Relaxed structures from a DFT study of Ge on Al's site at the antiphase boundary on (112) in NiAl (Pm-3m)

They can include metastable forms and reference structures, such as a clean host or a free molecule. Learned potentials proposed many of the starting structures, and made any amorphous part.

A guest at one site (Al83GeNi84), relaxed in r2SCAN:
168
Lattice="8.1003 0 0 0 9.9208 0 -2.0251 -2.4997 24.6949" pbc="T T T"
Al 2.025 0.837 0.508
Al 6.075 0.838 0.508
Ni 2.024 3.318 0.513
Ni 6.076 3.319 0.513
Al 2.025 5.798 0.508
Al 6.076 5.798 0.508
Ni 2.025 8.278 0.511
Ni 6.075 8.279 0.511
Ni 0 1.661 1.677
Ni 4.05 1.661 1.678
Al 0 4.142 1.678
Al 4.05 4.142 1.677
Ni 0 6.623 1.678
Ni 4.05 6.622 1.676
Al 0 9.103 1.677
Al 4.05 9.103 1.676
Ni 2.026 0.007 2.848
Ni 6.075 0.008 2.848
Al 2.025 2.486 2.847
Al 6.076 2.486 2.847
Ni 2.025 4.967 2.848
Ni 6.076 4.968 2.849
Al 2.026 7.447 2.844
Al 6.076 7.447 2.844
Al 0 0.832 4.016
Al 4.05 0.832 4.018
Ni 0 3.307 4.013
Ni 4.05 3.307 4.01
Al 0 5.791 4.016
Al 4.05 5.792 4.014
Ni 0.001 8.268 4.01
Ni 4.051 8.269 4.009
Ni 2.025 1.663 5.189
Ni 6.076 1.663 5.189
Al 2.025 4.142 5.18
Al 6.076 4.142 5.18
Ni 2.026 6.622 5.183
Ni 6.075 6.622 5.182
Al 2.027 9.103 5.181
Al 6.075 9.103 5.18
Ni 0.001 0.006 6.349
Ni 4.051 4.974 6.35
Ni 4.051 0.014 6.358
Al 0 2.48 6.368
Al 4.051 2.487 6.36
Ni 0 4.966 6.356
Al 0 7.44 6.358
Al 4.051 7.448 6.355
Al 2.023 0.839 7.524
Al 6.078 0.839 7.524
Ni 2.027 3.324 7.505
Ni 6.074 3.324 7.505
Al 2.024 5.8 7.516
Al 6.077 5.8 7.516
Ni 2.029 8.279 7.502
Ni 6.072 8.279 7.502
Al 0.001 -0.869 8.672
Al 4.05 -0.843 8.703
Ni 4.05 1.645 8.729
Al 0 4.101 8.701
Al 4.05 4.12 8.692
Ni 0 6.59 8.739
Ni 4.05 6.612 8.721
Ni 0 1.634 8.756
Ni 2.019 0.053 9.816
Ni 6.081 0.052 9.815
Al 2.048 2.579 9.834
Al 6.053 2.579 9.834
Ni 2.031 5.017 9.8
Ni 6.07 5.017 9.799
Al 2.03 7.513 9.834
Al 6.072 7.513 9.834
Ge -0.001 0.59 10.973
Al 4.05 0.661 10.994
Al 0 5.569 10.99
Al 4.05 5.624 10.983
Ni 0 3.019 11.129
Ni 4.05 3.133 11.121
Ni 0.001 8.052 11.108
Ni 4.051 8.086 11.102
Ni 2.04 -0.678 12.286
Ni 6.06 -0.678 12.285
Ni 2.003 4.29 12.263
Ni 6.097 4.29 12.263
Al 2.007 1.807 12.393
Al 6.093 1.808 12.393
Al 2.014 6.76 12.383
Al 6.086 6.76 12.384
Al 4.05 -0.072 13.543
Al 0 -0.04 13.544
Al 4.05 4.882 13.527
Ni 4.05 2.438 13.564
Ni 0 2.496 13.616
Al 0 4.917 13.556
Ni 0 7.437 13.569
Ni 4.05 7.394 13.556
Ni 2.02 0.84 14.64
Ni 6.08 0.84 14.64
Ni 2.032 5.8 14.648
Ni 6.068 5.801 14.647
Al 2.03 3.334 14.683
Al 6.069 3.334 14.683
Al 2.027 8.29 14.677
Al 6.072 8.29 14.677
Ni 0 -0.837 15.872
Ni 4.05 -0.838 15.87
Al 0 1.647 15.866
Al 4.05 1.644 15.853
Ni 0 4.128 15.88
Ni 4.05 4.125 15.869
Al 0 6.61 15.852
Al 4.05 6.606 15.852
Al 2.025 -0.001 17.015
Al 6.074 0 17.016
Ni 2.028 2.473 17.025
Ni 6.071 2.474 17.024
Al 2.026 4.961 17.017
Al 6.073 4.961 17.017
Ni 2.026 7.435 17.021
Ni 6.074 7.435 17.021
Al -0.001 -1.659 18.195
Al 4.05 -1.657 18.195
Ni 0 0.82 18.192
Ni 4.049 0.823 18.19
Al -0.001 3.301 18.198
Al 4.05 3.304 18.196
Ni 0 5.78 18.184
Ni 4.049 5.784 18.19
Ni 2.025 -0.823 19.365
Ni 6.075 -0.823 19.366
Al 2.025 1.653 19.361
Al 6.075 1.653 19.361
Ni 2.026 4.138 19.367
Ni 6.074 4.137 19.367
Al 2.024 6.614 19.359
Al 6.076 6.614 19.359
Al 0 -0.002 20.532
Al 4.05 -0.001 20.53
Ni 0 2.477 20.53
Ni 4.05 2.479 20.528
Al -0.001 4.959 20.529
Al 4.05 4.96 20.531
Ni 0 7.438 20.527
Ni 4.05 7.439 20.527
Al 2.025 -1.657 21.699
Al 6.075 -1.657 21.699
Ni 2.025 0.824 21.7
Ni 6.075 0.823 21.699
Al 2.025 3.303 21.699
Al 6.075 3.303 21.699
Ni 2.024 5.785 21.698
Ni 6.075 5.784 21.699
Ni 0 -0.834 22.866
Ni 4.05 -0.834 22.863
Al 0 1.647 22.869
Al 4.05 1.647 22.868
Ni 0 4.126 22.864
Ni 4.05 4.127 22.864
Al 0 6.607 22.868
Al 4.05 6.608 22.867
Al 2.026 -0.008 24.036
Al 6.075 -0.008 24.036
Ni 2.025 2.472 24.036
Ni 6.075 2.472 24.035
Al 2.025 4.953 24.035
Al 6.075 4.952 24.036
Ni 2.025 7.433 24.035
Ni 6.075 7.433 24.035

A guest at one site (Al83GeNi84), relaxed in r2SCAN:
168
Lattice="8.1003 0 0 0 9.9208 0 -2.0251 -2.4997 24.6949" pbc="T T T"
Al 2.025 0.838 0.508
Al 6.075 0.838 0.508
Ni 2.025 3.319 0.512
Ni 6.075 3.318 0.512
Al 2.025 5.798 0.508
Al 6.075 5.798 0.508
Ni 2.025 8.28 0.513
Ni 6.075 8.279 0.512
Ni 0 1.663 1.678
Ni 4.051 1.663 1.677
Al 0 4.143 1.677
Al 4.05 4.143 1.677
Ni 0 6.623 1.678
Ni 4.05 6.623 1.677
Al 0 9.104 1.677
Al 4.051 9.104 1.677
Ni 2.025 0.008 2.848
Ni 6.075 0.009 2.849
Al 2.025 2.488 2.846
Al 6.076 2.488 2.847
Ni 2.025 4.969 2.85
Ni 6.075 4.969 2.847
Al 2.026 7.448 2.846
Al 6.076 7.448 2.845
Al 0 0.834 4.017
Al 4.051 0.834 4.017
Ni 0.001 3.31 4.011
Ni 4.05 3.31 4.011
Al 0 5.795 4.016
Al 4.051 5.795 4.016
Ni 0 8.27 4.01
Ni 4.051 8.27 4.01
Ni 2.026 1.664 5.184
Ni 6.076 1.667 5.191
Al 2.026 4.144 5.185
Al 6.076 4.147 5.18
Ni 2.026 6.624 5.187
Ni 6.076 6.627 5.186
Al 2.025 9.102 5.18
Al 6.076 9.107 5.181
Ni -0.002 0.014 6.354
Ni 4.053 0.015 6.354
Al 0.001 2.49 6.362
Al 4.05 2.49 6.362
Ni 0 4.981 6.351
Ni 4.051 4.981 6.351
Al 0 7.452 6.362
Al 4.051 7.452 6.362
Al 2.025 0.827 7.499
Al 6.075 0.854 7.528
Ni 2.026 3.325 7.517
Ni 6.076 3.331 7.505
Al 2.025 5.805 7.526
Al 6.075 5.818 7.518
Ni 2.026 8.28 7.512
Ni 6.076 8.301 7.508
Al 0.002 -0.843 8.702
Al 4.049 -0.842 8.702
Ni 0.009 1.65 8.749
Ni 4.042 1.651 8.749
Al -0.021 4.134 8.681
Al 4.072 4.135 8.681
Ni 0.003 6.614 8.736
Ni 4.048 6.615 8.735
Ni 2.025 0.075 9.809
Ni 6.075 0.061 9.808
Ge 2.026 2.555 9.815
Ni 2.025 4.96 9.812
Ni 6.075 5.029 9.806
Al 2.025 7.52 9.844
Al 6.076 7.532 9.843
Al 6.076 2.576 9.852
Al -0.019 0.63 11.009
Al 4.069 0.631 11.01
Al 0.005 5.619 10.99
Al 4.044 5.62 10.99
Ni 0.051 3.116 11.088
Ni 4.001 3.118 11.088
Ni 0.004 8.074 11.116
Ni 4.047 8.075 11.115
Ni 6.076 4.272 12.244
Ni 6.075 -0.67 12.274
Ni 2.025 -0.647 12.266
Ni 2.024 4.331 12.307
Al 2.025 1.811 12.378
Al 6.076 1.799 12.394
Al 2.025 6.782 12.395
Al 6.075 6.756 12.385
Al 4.049 -0.076 13.55
Al -0.008 4.89 13.542
Al 4.058 4.889 13.541
Al 0.001 -0.075 13.55
Ni 0.002 2.44 13.554
Ni 4.047 2.438 13.553
Ni -0.005 7.402 13.568
Ni 4.055 7.402 13.568
Ni 2.025 0.837 14.649
Ni 6.075 0.833 14.65
Ni 6.075 5.789 14.648
Al 2.025 3.327 14.676
Al 6.075 3.322 14.673
Ni 2.025 5.798 14.654
Al 2.025 8.288 14.68
Al 6.075 8.282 14.68
Ni -0.002 -0.846 15.874
Ni 4.051 -0.846 15.874
Al 0 1.639 15.85
Al 4.05 1.64 15.85
Ni -0.003 4.115 15.868
Ni 4.052 4.115 15.868
Al -0.002 6.598 15.855
Al 4.051 6.598 15.855
Al 2.025 -0.008 17.016
Al 6.075 -0.008 17.017
Ni 2.025 2.466 17.017
Ni 6.075 2.466 17.019
Al 2.025 4.952 17.015
Al 6.075 4.952 17.016
Ni 2.025 7.425 17.02
Ni 6.075 7.427 17.026
Al 0 -1.664 18.196
Al 4.049 -1.664 18.196
Ni 0 0.816 18.187
Ni 4.049 0.816 18.187
Al 0 3.296 18.193
Al 4.05 3.296 18.193
Ni -0.001 5.777 18.19
Ni 4.05 5.777 18.19
Ni 2.025 -0.828 19.366
Ni 6.075 -0.828 19.366
Al 2.025 1.648 19.358
Al 6.075 1.648 19.358
Ni 2.025 4.132 19.364
Ni 6.075 4.132 19.365
Al 2.025 6.608 19.359
Al 6.075 6.608 19.361
Al 0 -0.005 20.529
Al 4.049 -0.005 20.529
Ni 0 2.473 20.527
Ni 4.05 2.473 20.527
Al 0 4.954 20.53
Al 4.05 4.954 20.53
Ni 0 7.434 20.529
Ni 4.05 7.434 20.528
Al 2.025 -1.661 21.699
Al 6.075 -1.661 21.699
Ni 2.025 0.821 21.699
Ni 6.075 0.82 21.697
Al 2.025 3.3 21.698
Al 6.075 3.299 21.699
Ni 2.025 5.781 21.699
Ni 6.075 5.78 21.699
Ni 0 -0.837 22.863
Ni 4.05 -0.836 22.864
Al 0 1.645 22.867
Al 4.05 1.644 22.868
Ni 0 4.124 22.864
Ni 4.05 4.124 22.864
Al 0 6.605 22.869
Al 4.05 6.605 22.868
Al 2.025 -0.009 24.035
Al 6.075 -0.009 24.035
Ni 2.025 2.472 24.035
Ni 6.076 2.471 24.035
Al 2.025 4.952 24.035
Al 6.075 4.952 24.035
Ni 2.025 7.432 24.035
Ni 6.076 7.432 24.036

A guest at one site (Al83GeNi84), relaxed in r2SCAN:
168
Lattice="8.1003 0 0 0 9.9208 0 -2.0251 -2.4997 24.6949" pbc="T T T"
Al 2.025 0.837 0.509
Al 6.076 0.837 0.509
Ni 2.025 3.318 0.511
Ni 6.075 3.318 0.511
Al 2.025 5.798 0.507
Al 6.075 5.798 0.507
Ni 2.025 8.279 0.512
Ni 6.075 8.279 0.512
Ni 0 1.661 1.68
Ni 4.05 1.663 1.676
Al 0 4.141 1.677
Al 4.05 4.144 1.674
Ni 0 6.621 1.678
Ni 4.05 6.623 1.677
Al 0 9.103 1.677
Al 4.05 9.103 1.68
Al 2.025 2.488 2.844
Al 6.076 2.488 2.844
Ni 2.026 4.969 2.847
Ni 6.075 4.968 2.846
Al 2.027 7.448 2.847
Al 6.074 7.448 2.847
Ni 2.024 0.009 2.851
Ni 6.077 0.009 2.852
Al 0 0.829 4.026
Al 4.05 0.836 4.015
Ni 0 3.306 4.012
Ni 4.051 3.314 4.006
Al 0 5.79 4.014
Al 4.05 5.797 4.017
Ni 0 8.267 4.008
Ni 4.051 8.272 4.017
Ni 2.026 1.669 5.182
Ni 6.075 1.669 5.182
Al 2.027 4.148 5.181
Al 6.074 4.148 5.181
Ni 2.028 6.627 5.187
Ni 6.074 6.626 5.187
Al 2.024 9.106 5.185
Al 6.078 9.106 5.185
Ni 4.051 0.02 6.35
Al 0 7.432 6.34
Ni 0 0.005 6.387
Al 0 2.488 6.362
Al 4.05 2.502 6.354
Ni 0 4.969 6.354
Ni 4.05 4.988 6.357
Al 4.05 7.459 6.371
Al 2.047 0.867 7.507
Al 6.053 0.867 7.507
Ni 2.025 3.336 7.507
Ni 6.077 3.335 7.507
Al 2.023 5.809 7.524
Al 6.077 5.809 7.525
Ni 2.003 8.301 7.523
Ni 6.098 8.301 7.523
Ge 0 -0.85 8.718
Al 4.05 -0.847 8.697
Ni 0 1.628 8.732
Ni 4.05 1.65 8.729
Al 0 4.116 8.7
Al 4.051 4.116 8.7
Ni 0 6.63 8.742
Ni 4.05 6.604 8.734
Ni 2.01 0.037 9.79
Ni 6.091 0.037 9.789
Al 2.025 2.555 9.839
Al 6.076 2.555 9.839
Ni 2.022 5.001 9.81
Ni 6.078 5.001 9.811
Al 2.048 7.502 9.858
Al 6.053 7.502 9.857
Al 0 0.677 11.016
Al 4.051 0.655 10.975
Al 0 5.623 10.993
Al 4.05 5.615 10.994
Ni 0 3.137 11.102
Ni 4.051 3.122 11.109
Ni 0 8.085 11.108
Ni 4.051 8.087 11.126
Ni 2.018 -0.651 12.258
Ni 6.082 -0.651 12.258
Ni 2.028 4.304 12.27
Ni 6.072 4.304 12.27
Al 2.034 1.815 12.39
Al 6.066 1.815 12.39
Al 2.028 6.771 12.397
Al 6.073 6.771 12.396
Al 0 -0.077 13.545
Al 4.05 -0.076 13.529
Al 0 4.882 13.538
Al 4.05 4.887 13.543
Ni 0 2.433 13.558
Ni 4.05 2.444 13.57
Ni 0 7.397 13.562
Ni 4.05 7.398 13.574
Ni 2.027 0.833 14.644
Ni 6.073 0.833 14.644
Ni 2.023 5.793 14.649
Ni 6.077 5.793 14.649
Al 2.023 3.325 14.678
Al 6.077 3.325 14.678
Al 2.024 8.287 14.676
Al 6.075 8.287 14.676
Ni 0 -0.846 15.87
Ni 4.05 -0.845 15.864
Al 0 1.638 15.85
Al 4.05 1.637 15.853
Ni 0 4.116 15.869
Ni 4.05 4.114 15.871
Al 0 6.598 15.853
Al 4.05 6.597 15.856
Al 2.025 -0.008 17.014
Al 6.075 -0.008 17.014
Ni 2.024 2.466 17.02
Ni 6.075 2.465 17.02
Al 2.024 4.952 17.016
Al 6.075 4.952 17.016
Ni 2.024 7.426 17.02
Ni 6.076 7.426 17.02
Al 0 -1.664 18.194
Al 4.05 -1.664 18.192
Ni 0 0.816 18.187
Ni 4.05 0.815 18.187
Al 0 3.296 18.193
Al 4.05 3.295 18.194
Ni -0.001 5.776 18.19
Ni 4.05 5.776 18.189
Ni 2.025 -0.829 19.364
Ni 6.075 -0.829 19.364
Al 2.025 1.647 19.358
Al 6.075 1.647 19.358
Ni 2.025 4.131 19.365
Ni 6.075 4.131 19.365
Al 2.025 6.608 19.359
Al 6.075 6.608 19.359
Al 0 -0.006 20.529
Al 4.05 -0.006 20.529
Ni 0 2.473 20.527
Ni 4.05 2.473 20.527
Al 0 4.954 20.53
Al 4.05 4.954 20.53
Ni 0 7.433 20.527
Ni 4.05 7.433 20.527
Al 2.025 -1.661 21.698
Al 6.075 -1.661 21.698
Ni 2.025 0.82 21.698
Ni 6.075 0.82 21.698
Al 2.025 3.299 21.698
Al 6.075 3.299 21.699
Ni 2.025 5.78 21.698
Ni 6.075 5.78 21.698
Ni 0 -0.837 22.863
Ni 4.051 -0.837 22.864
Al 0 1.644 22.867
Al 4.05 1.644 22.867
Ni 0 4.124 22.863
Ni 4.05 4.124 22.863
Al 0 6.605 22.868
Al 4.05 6.605 22.868
Al 2.025 -0.009 24.034
Al 6.075 -0.01 24.036
Ni 2.025 2.472 24.034
Ni 6.075 2.471 24.036
Al 2.025 4.952 24.035
Al 6.075 4.951 24.036
Ni 2.025 7.432 24.037
Ni 6.075 7.431 24.035

A guest at one site (Al83GeNi84), relaxed in r2SCAN:
168
Lattice="8.1003 0 0 0 9.9208 0 -2.0251 -2.4997 24.6949" pbc="T T T"
Ge 2.025 0.838 0.508
Al 6.075 0.838 0.509
Ni 2.025 3.292 0.514
Ni 6.075 3.322 0.513
Al 2.025 5.798 0.509
Al 6.075 5.798 0.509
Ni 2.025 8.306 0.514
Ni 6.075 8.275 0.513
Ni 0.02 1.653 1.666
Ni 4.03 1.653 1.666
Al 0.001 4.141 1.679
Al 4.049 4.141 1.679
Ni 0.002 6.616 1.68
Ni 4.048 6.616 1.68
Al -0.022 9.083 1.694
Al 4.073 9.084 1.694
Ni 2.025 0.02 2.825
Al 6.076 2.481 2.841
Ni 2.025 4.976 2.85
Al 2.025 7.451 2.848
Ni 6.076 0.006 2.855
Al 2.025 2.508 2.875
Ni 6.076 4.96 2.851
Al 6.076 7.438 2.855
Al 0.001 0.836 4.02
Al 4.05 0.836 4.02
Ni -0.003 3.312 4.016
Ni 4.053 3.312 4.016
Al 0 5.794 4.022
Al 4.051 5.794 4.022
Ni 0.001 8.269 4.019
Ni 4.05 8.269 4.019
Ni 2.025 1.67 5.194
Ni 6.076 1.667 5.186
Al 6.076 4.146 5.187
Al 2.025 4.153 5.189
Ni 2.026 6.633 5.19
Ni 6.076 6.625 5.195
Al 2.025 9.113 5.178
Al 6.076 9.107 5.187
Ni 0.002 0.018 6.358
Ni 4.049 0.018 6.358
Al 0 2.492 6.365
Al 4.051 2.492 6.365
Ni 0 4.979 6.363
Ni 4.051 4.979 6.363
Al 0 7.452 6.366
Al 4.05 7.452 6.366
Al 2.025 0.846 7.527
Al 6.075 0.845 7.525
Ni 2.025 3.33 7.512
Ni 6.076 3.328 7.511
Al 2.025 5.808 7.527
Al 6.075 5.805 7.529
Ni 2.025 8.291 7.508
Ni 6.076 8.288 7.511
Al 0 -0.843 8.702
Al 4.051 -0.843 8.702
Ni 0 1.649 8.733
Ni 4.051 1.648 8.733
Al 0 4.117 8.704
Al 4.051 4.117 8.704
Ni 0 6.609 8.733
Ni 4.051 6.609 8.733
Ni 2.025 0.045 9.814
Ni 6.075 0.046 9.814
Al 2.025 2.558 9.841
Al 6.075 2.558 9.841
Ni 2.025 5.006 9.814
Ni 6.075 5.005 9.817
Al 2.025 7.519 9.839
Al 6.076 7.519 9.842
Al 0 0.668 10.99
Al 4.05 0.668 10.99
Al 0.001 5.628 10.99
Al 4.049 5.628 10.99
Ni 0 3.136 11.108
Ni 4.05 3.136 11.108
Ni 0.001 8.097 11.107
Ni 4.049 8.097 11.107
Ni 2.025 -0.655 12.27
Ni 6.075 -0.657 12.27
Ni 2.025 4.305 12.269
Ni 6.075 4.303 12.271
Al 2.025 1.813 12.387
Al 6.075 1.812 12.387
Al 2.025 6.774 12.387
Al 6.075 6.772 12.387
Al 0 -0.077 13.536
Al 4.05 -0.077 13.537
Al 0 4.883 13.537
Al 4.05 4.883 13.536
Ni 0 2.436 13.563
Ni 4.05 2.436 13.563
Ni 0 7.396 13.562
Ni 4.05 7.396 13.561
Ni 2.025 0.833 14.645
Ni 6.075 0.832 14.645
Ni 2.025 5.793 14.644
Ni 6.075 5.793 14.645
Al 2.025 3.325 14.674
Al 6.075 3.324 14.674
Al 2.025 8.285 14.674
Al 6.075 8.284 14.674
Ni -0.001 -0.847 15.867
Ni 4.05 -0.847 15.867
Al 0 1.636 15.851
Al 4.05 1.636 15.85
Ni -0.001 4.113 15.867
Ni 4.05 4.114 15.866
Al 0 6.596 15.85
Al 4.05 6.597 15.85
Al 2.025 -0.011 17.013
Al 6.075 -0.011 17.013
Ni 2.025 2.463 17.017
Ni 6.075 2.464 17.017
Al 2.025 4.95 17.012
Al 6.075 4.95 17.012
Ni 2.025 7.424 17.017
Ni 6.075 7.424 17.017
Al 0 -1.667 18.191
Al 4.05 -1.666 18.193
Ni 0 0.812 18.188
Ni 4.05 0.814 18.185
Al 0 3.293 18.191
Al 4.05 3.295 18.189
Ni 0 5.773 18.186
Ni 4.05 5.775 18.185
Ni 2.023 -0.831 19.365
Ni 6.076 -0.831 19.365
Al 2.025 1.646 19.355
Al 6.075 1.646 19.355
Ni 2.026 4.129 19.36
Ni 6.074 4.129 19.36
Al 2.026 6.606 19.356
Al 6.074 6.606 19.356
Al 0 -0.012 20.535
Al 4.05 -0.006 20.526
Ni 0 2.466 20.526
Ni 4.05 2.475 20.522
Al 0 4.948 20.524
Al 4.05 4.955 20.526
Ni 0 7.429 20.523
Ni 4.05 7.433 20.53
Al 2.024 -1.662 21.698
Al 6.076 -1.662 21.698
Ni 2.025 0.822 21.693
Ni 6.075 0.822 21.693
Al 2.026 3.3 21.695
Al 6.075 3.3 21.696
Ni 2.028 5.778 21.695
Ni 6.073 5.778 21.695
Al 0 6.584 22.841
Ni 0 -0.848 22.889
Ni 4.05 -0.834 22.859
Al 0 1.642 22.868
Al 4.05 1.655 22.861
Ni 0 4.117 22.863
Ni 4.05 4.133 22.863
Al 4.05 6.612 22.875
Al 2.048 0.011 24.022
Al 6.053 0.011 24.022
Ni 2.023 2.478 24.035
Ni 6.077 2.478 24.035
Al 2.024 4.953 24.036
Al 6.077 4.953 24.036
Ni 2.005 7.441 24.049
Ni 6.096 7.44 24.049

A guest at one site (Al83GeNi84), relaxed in r2SCAN:
168
Lattice="8.1003 0 0 0 9.9208 0 -2.0251 -2.4997 24.6949" pbc="T T T"
Al 2.003 0.817 0.524
Al 6.098 0.817 0.524
Ni 2.045 3.309 0.5
Ni 6.055 3.309 0.501
Al 2.026 5.796 0.509
Al 6.074 5.796 0.509
Ni 2.027 8.272 0.514
Ni 6.073 8.272 0.514
Ni 0 1.659 1.683
Ni 4.05 1.673 1.654
Al 0 4.136 1.672
Al 4.05 4.163 1.706
Ni 0 6.613 1.68
Ni 4.05 6.629 1.679
Al 0 9.093 1.685
Al 4.05 9.105 1.679
Al 2.026 2.489 2.848
Al 6.075 2.489 2.848
Ni 2.025 0.006 2.855
Ni 6.075 0.006 2.855
Ni 2.022 4.971 2.853
Ni 6.078 4.971 2.853
Al 2.025 7.448 2.851
Al 6.076 7.447 2.851
Al 0 0.834 4.022
Al 4.05 0.84 4.013
Ni 0 3.311 4.01
Ni 4.05 3.314 4.017
Al 0 5.794 4.022
Al 4.05 5.801 4.025
Ni 0 8.269 4.018
Ni 4.05 8.277 4.014
Ni 2.027 1.668 5.189
Ni 6.074 1.668 5.189
Al 2.025 4.148 5.186
Al 6.076 4.148 5.186
Ni 2.025 6.629 5.193
Ni 6.076 6.629 5.193
Al 2.026 9.108 5.187
Al 6.075 9.108 5.187
Ni 0 0.017 6.361
Ni 4.05 0.019 6.358
Al 0 2.491 6.362
Al 4.05 2.492 6.365
Ni 0 4.978 6.361
Ni 4.05 4.98 6.361
Al 0 7.451 6.367
Al 4.05 7.453 6.365
Al 2.025 0.846 7.526
Al 6.075 0.846 7.526
Ni 2.025 3.328 7.511
Ni 6.076 3.328 7.511
Al 2.025 5.806 7.528
Al 6.075 5.806 7.528
Ni 2.025 8.289 7.511
Ni 6.076 8.289 7.511
Al 0 -0.843 8.703
Al 4.05 -0.843 8.702
Ni 0 1.649 8.732
Ni 4.05 1.649 8.732
Al 0 4.117 8.703
Al 4.05 4.117 8.703
Ni 0 6.608 8.734
Ni 4.05 6.609 8.732
Ni 2.025 0.045 9.813
Ni 6.075 0.046 9.814
Al 2.025 2.558 9.841
Al 6.076 2.558 9.841
Ni 2.025 5.005 9.815
Ni 6.075 5.005 9.815
Al 2.025 7.518 9.841
Al 6.075 7.519 9.841
Al 0 0.668 10.99
Al 4.05 0.668 10.99
Al 0 5.628 10.99
Al 4.05 5.629 10.99
Ni 0 3.137 11.108
Ni 4.05 3.137 11.108
Ni 0 8.097 11.107
Ni 4.05 8.097 11.107
Ni 2.025 -0.656 12.269
Ni 6.075 -0.656 12.269
Ni 2.025 4.305 12.27
Ni 6.075 4.305 12.27
Al 2.025 1.813 12.387
Al 6.075 1.813 12.387
Al 2.025 6.773 12.387
Al 6.075 6.774 12.386
Al 0 -0.077 13.536
Al 4.05 -0.077 13.536
Al 0 4.883 13.536
Al 4.05 4.884 13.536
Ni 0 2.436 13.563
Ni 4.05 2.436 13.563
Ni 0 7.397 13.562
Ni 4.05 7.397 13.562
Ni 2.025 0.832 14.645
Ni 6.075 0.832 14.645
Ni 2.025 5.793 14.645
Ni 6.075 5.794 14.643
Al 2.025 3.324 14.675
Al 6.075 3.324 14.674
Al 2.025 8.285 14.674
Al 6.075 8.285 14.674
Al 0 6.596 15.849
Al 4.05 6.596 15.849
Ni -0.001 -0.847 15.866
Ni 4.05 -0.847 15.866
Al 0 1.635 15.851
Al 4.05 1.635 15.851
Ni 0 4.113 15.866
Ni 4.05 4.113 15.866
Al 2.025 -0.011 17.012
Al 6.075 -0.01 17.014
Ni 2.025 2.462 17.019
Ni 6.075 2.464 17.016
Al 2.025 4.949 17.012
Al 6.075 4.951 17.01
Ni 2.025 7.422 17.016
Ni 6.075 7.424 17.016
Al -0.001 -1.667 18.191
Al 4.051 -1.667 18.191
Ni 0.001 0.813 18.188
Ni 4.048 0.813 18.188
Al 0 3.294 18.19
Al 4.05 3.294 18.19
Ni -0.001 5.773 18.184
Ni 4.05 5.773 18.184
Ni 2.025 -0.833 19.36
Ni 6.075 -0.83 19.367
Al 2.025 1.641 19.364
Al 6.075 1.647 19.355
Ni 2.025 4.125 19.363
Ni 6.075 4.133 19.358
Al 2.025 6.601 19.352
Al 6.075 6.608 19.355
Al 0 -0.008 20.529
Al 4.049 -0.008 20.529
Ni 0 2.475 20.522
Ni 4.05 2.475 20.522
Al -0.001 4.954 20.526
Al 4.05 4.954 20.526
Ni -0.003 7.431 20.524
Ni 4.053 7.431 20.524
Al 2.025 -1.682 21.671
Al 6.075 -1.654 21.705
Ni 2.025 0.808 21.723
Ni 6.075 0.822 21.693
Al 2.025 3.297 21.698
Al 6.075 3.309 21.691
Ni 2.025 5.773 21.698
Ni 6.075 5.789 21.697
Ni 0.02 -0.828 22.876
Ni 4.031 -0.828 22.876
Al -0.023 1.664 22.853
Al 4.073 1.664 22.853
Ni 0.002 4.13 22.863
Ni 4.048 4.13 22.863
Al 0.001 6.606 22.868
Al 4.049 6.606 22.867
Ge 2.025 -0.009 24.036
Al 6.075 -0.009 24.036
Ni 2.025 2.444 24.036
Ni 6.075 2.474 24.035
Al 2.025 4.951 24.036
Al 6.075 4.951 24.036
Ni 6.075 7.428 24.036
Ni 2.025 7.458 24.036
